Relaxed structures: I-42d CuAlS2(110) on F-43m InP(110)

2 cells of CuAlS2(110) on 3 of InP(110), with [1-10] along [1-1-2]; the film is strained by −2.4% and −3.4% in the plane and +2.5% along its normal. The learned potential PET-MAD placed the film on the substrate, for up to three pairs of terminations. DFT then relaxed up to 6 Å on each side of the interface, with the rest of the substrate held and the rest of the film rigid, and the same atoms of each slab alone.

The interface (20 Al, 20 Cu, 33 In, 33 P and 40 S atoms), relaxed in r2SCAN+rVV10:
146
Lattice="4.162 5.886 0 -8.3241 5.886 0 0 0 56" pbc="T T F"
P -2.083 4.235 7.496
P 2.079 4.235 7.496
P -2.083 10.121 7.496
In -4.165 5.468 8.157
In -0.003 5.468 8.157
In -4.165 11.354 8.157
In -2.078 2.93 9.716
In -6.24 8.816 9.716
In -2.078 8.816 9.716
P 0.002 1.466 9.816
P -4.16 7.352 9.816
P 0.002 7.352 9.816
P -2.08 4.383 11.85
P 2.082 4.383 11.85
In -4.16 5.865 11.91
In 0.002 5.865 11.91
P -2.08 10.269 11.85
In -4.16 11.752 11.91
P 0 1.472 13.956
In -2.081 2.943 13.956
In 2.081 2.943 13.956
P -4.162 7.357 13.956
P 0 7.357 13.956
In -2.081 8.829 13.956
In 0 0 16.037
P -6.243 4.414 16.037
P -2.081 4.415 16.037
P 2.081 4.415 16.037
In -4.162 5.886 16.037
In 0 5.886 16.037
P 0 1.472 18.118
In -2.081 2.943 18.118
In 2.081 2.943 18.118
P -4.162 7.357 18.118
P 0 7.357 18.118
In -2.081 8.829 18.118
In 0 0 20.199
P -6.243 4.414 20.199
P -2.081 4.415 20.199
P 2.081 4.415 20.199
In -4.162 5.886 20.199
In 0 5.886 20.199
P 0 1.472 22.28
In -2.081 2.943 22.28
In 2.081 2.943 22.28
P -4.162 7.357 22.28
P 0 7.357 22.28
In -2.081 8.829 22.28
P -2.086 4.452 24.282
In 0.013 5.867 24.328
P 2.077 4.372 24.407
In -4.183 5.917 24.377
P -2.084 10.291 24.395
In -4.162 11.751 24.367
In -1.967 2.943 26.307
P 0.038 7.467 26.29
P 0.021 1.345 26.519
P -4.2 7.413 26.497
In -2.073 8.819 26.498
In 1.979 2.965 26.567
In -4.001 5.499 28.131
In -0.211 5.956 28.253
P -1.927 4.18 28.436
P 1.856 4.549 28.599
In -4.119 11.607 28.642
P -1.975 10.141 28.719
S -0.898 7.007 30.586
S -7.004 7.075 30.552
Al 1.413 3.423 30.699
Al -1.135 9.211 30.823
S -3.191 4.008 31.121
S -4.772 9.763 31.124
Cu -2.7 6.158 31.441
Cu 3.744 6.106 31.482
S 0.154 3.993 32.563
Cu -6.341 6.257 32.629
Cu -0.071 6.267 32.609
Al -1.973 3.268 32.794
S 2.161 6.91 32.84
S -1.932 9.869 32.854
S -4.131 6.901 32.968
Al -4.003 9.121 33.069
Cu 1.014 3.308 34.596
S -2.921 3.943 34.73
Al 3.189 6.225 34.735
S -7.178 6.918 34.729
S -0.9 6.88 34.711
Al -3.018 6.157 34.771
Cu -0.915 9.15 34.76
S -5.153 9.886 34.809
Cu -2.008 3.285 36.647
Al -6.151 6.211 36.648
Al 0.092 6.211 36.648
S -4.035 6.909 36.622
S 2.208 6.909 36.622
Cu -4.089 9.171 36.647
S 0.143 3.985 36.675
S -1.938 9.871 36.675
S -7.142 6.927 38.534
S -0.899 6.927 38.534
Al 1.133 3.268 38.561
S -2.994 3.965 38.586
Cu -3.052 6.227 38.558
Cu 3.191 6.227 38.558
Al -0.948 9.154 38.561
S -5.075 9.851 38.586
S 0.127 3.966 40.447
S -1.954 9.852 40.447
Al -1.989 3.268 40.472
Cu -6.17 6.229 40.471
Cu 0.073 6.229 40.471
S -4.019 6.928 40.499
S 2.224 6.928 40.499
Al -4.07 9.154 40.472
Cu 1.11 3.284 42.382
S -2.98 3.984 42.359
Al -3.029 6.211 42.385
Al 3.214 6.211 42.385
S -7.156 6.908 42.411
S -0.913 6.908 42.411
Cu -0.971 9.17 42.382
S -5.061 9.87 42.359
Cu -1.996 3.282 44.291
S 0.161 3.971 44.31
Al -6.163 6.195 44.287
Al 0.08 6.195 44.287
S -4.038 6.896 44.297
S 2.205 6.896 44.297
Cu -4.077 9.168 44.291
S -1.92 9.857 44.31
S -7.231 6.931 46.115
S -0.988 6.931 46.115
Al 1.188 3.285 46.216
S -2.961 4.048 46.209
Al -0.893 9.171 46.216
S -5.042 9.934 46.209
Cu -3.228 6.394 46.437
Cu 3.015 6.394 46.437
Cu -5.783 6.059 47.514
Cu 0.46 6.059 47.514
Al -1.668 2.858 47.578
Al -3.749 8.745 47.578
S 0.196 3.899 48.112
S -1.885 9.785 48.112
S -4.019 6.851 48.524
S 2.224 6.851 48.524

The strained slab of I-42d CuAlS2(110) alone (20 Al, 20 Cu and 40 S atoms), relaxed in r2SCAN+rVV10:
80
Lattice="4.162 5.886 0 -8.3241 5.886 0 0 0 32" pbc="T T F"
S -7.131 6.839 6.972
S -0.889 6.84 6.972
S -2.928 3.901 7.384
S -5.009 9.787 7.384
Al 1.444 2.86 7.912
Al -0.637 8.746 7.912
Cu -2.671 6.07 7.971
Cu 3.573 6.071 7.971
Cu -6.344 6.37 9.059
Cu -0.101 6.37 9.059
Al -1.938 3.289 9.286
S 0.16 4.047 9.295
Al -4.019 9.175 9.287
S -1.921 9.933 9.296
S -4.106 6.933 9.395
S 2.137 6.933 9.394
Cu 1.129 3.281 11.219
S -2.956 3.973 11.194
Al -3.037 6.199 11.229
Al 3.206 6.199 11.229
S -7.155 6.895 11.215
S -0.911 6.895 11.215
Cu -0.952 9.167 11.219
S -5.037 9.859 11.195
Cu -2.005 3.286 13.13
Al -6.147 6.212 13.13
Al 0.096 6.212 13.13
S -4.031 6.91 13.105
S 2.212 6.91 13.105
Cu -4.086 9.172 13.13
S 0.147 3.986 13.158
S -1.934 9.872 13.158
Al 1.137 3.269 15.044
Cu -3.048 6.228 15.041
Cu 3.195 6.228 15.041
S -7.138 6.928 15.017
S -0.895 6.928 15.017
Al -0.944 9.155 15.044
S -2.99 3.966 15.069
S -5.071 9.852 15.069
S 0.131 3.967 16.929
S -1.95 9.853 16.929
Al -1.985 3.269 16.954
Cu -6.167 6.229 16.954
Cu 0.076 6.229 16.954
S -4.015 6.929 16.982
S 2.228 6.929 16.982
Al -4.066 9.155 16.954
S -2.976 3.985 18.841
S -5.057 9.871 18.841
Cu 1.114 3.285 18.865
Al -3.025 6.212 18.868
Al 3.218 6.212 18.868
S -7.152 6.909 18.893
S -0.909 6.909 18.893
Cu -0.967 9.171 18.865
Cu -1.992 3.283 20.774
S 0.165 3.972 20.792
Al -6.16 6.196 20.77
Al 0.083 6.196 20.77
S -4.034 6.897 20.78
S 2.208 6.897 20.78
Cu -4.073 9.169 20.774
S -1.916 9.858 20.792
S -7.227 6.932 22.598
S -0.984 6.932 22.598
Al 1.192 3.286 22.698
S -2.958 4.049 22.691
Al -0.89 9.172 22.698
S -5.039 9.935 22.691
Cu -3.224 6.395 22.919
Cu 3.019 6.395 22.919
Cu -5.779 6.06 23.997
Cu 0.464 6.06 23.997
Al -1.664 2.86 24.061
Al -3.745 8.745 24.061
S 0.2 3.9 24.595
S -1.881 9.786 24.595
S -4.015 6.852 25.006
S 2.228 6.852 25.006
